Relaxed structures from a DFT study of the aqueous cleavage of the B-O bond of B(OH)2-OSi(OH)3 (a cluster model of borosilicate glass) by acid hydrolysis with H3O⁺; no further explicit waters

They can include metastable forms and fragments. Learned potentials proposed many of the starting structures.

The reactants' complex (1 B, 8 H, 7 O and 1 Si atoms, charge +1, singlet), relaxed in B3LYP-D4 in a continuum of water:
17
pbc="F F F"
O -1.698 -0.6 0.195
Si -0.392 -1.404 -0.416
O -0.173 -2.716 0.512
O -0.617 -1.899 -1.947
O 0.834 -0.363 -0.323
B 1.576 0.755 -0.103
O 0.951 1.888 0.386
O 2.914 0.803 -0.348
O -1.526 1.837 0.975
H -2.567 -1.032 0.23
H 0.455 -3.404 0.244
H -0.656 -1.251 -2.667
H 1.528 2.658 0.518
H 3.275 -0.03 -0.69
H -0.524 1.976 0.796
H -1.701 0.863 0.704
H -1.682 1.918 1.935

The products' complex (1 B, 8 H, 7 O and 1 Si atoms, charge +1, singlet), relaxed in B3LYP-D4 in a continuum of water:
17
pbc="F F F"
O 3.069 -0.573 0.945
Si 1.69 -0.975 0.194
O 1.934 -2.523 -0.22
O 0.354 -0.778 1.162
O 1.263 0.01 -1.04
B -2.003 1.28 -0.451
O -3.218 1.866 -0.448
O -1.071 1.403 -1.406
O -1.738 0.465 0.693
H 3.196 0.329 1.277
H 1.239 -3.015 -0.683
H 0.301 -1.234 2.018
H -3.392 2.415 -1.229
H -0.224 0.909 -1.285
H -0.838 -0.067 0.887
H -2.413 0.367 1.389
H 1.85 0.122 -1.804

An intermediate (1 B, 8 H, 7 O and 1 Si atoms, charge +1, singlet), relaxed in B3LYP-D4 in a continuum of water:
17
pbc="F F F"
O 0.148 -1.851 0.221
Si -0.754 -0.763 1.032
O -0.181 -0.325 2.475
O -2.29 -1.225 1.171
O -0.669 0.5 -0.094
B 0.746 0.971 -0.891
O 0.444 2.089 -1.647
O 1.746 1.024 0.071
O 1.022 -0.291 -1.729
H 0.53 -2.632 0.652
H 0.721 0.026 2.562
H -2.857 -0.902 1.889
H -0.263 1.975 -2.299
H 1.711 1.83 0.607
H 0.88 -1.124 -1.198
H -1.443 1.067 -0.266
H 0.509 -0.369 -2.556

A reactant or product on its own (3 H and 1 O atoms, charge +1, singlet), relaxed in B3LYP-D4 in a continuum of water:
4
pbc="F F F"
O 0.155 0.207 0.001
H -0.752 0.458 -0.282
H 0.101 -0.188 0.899
H 0.495 -0.477 -0.618
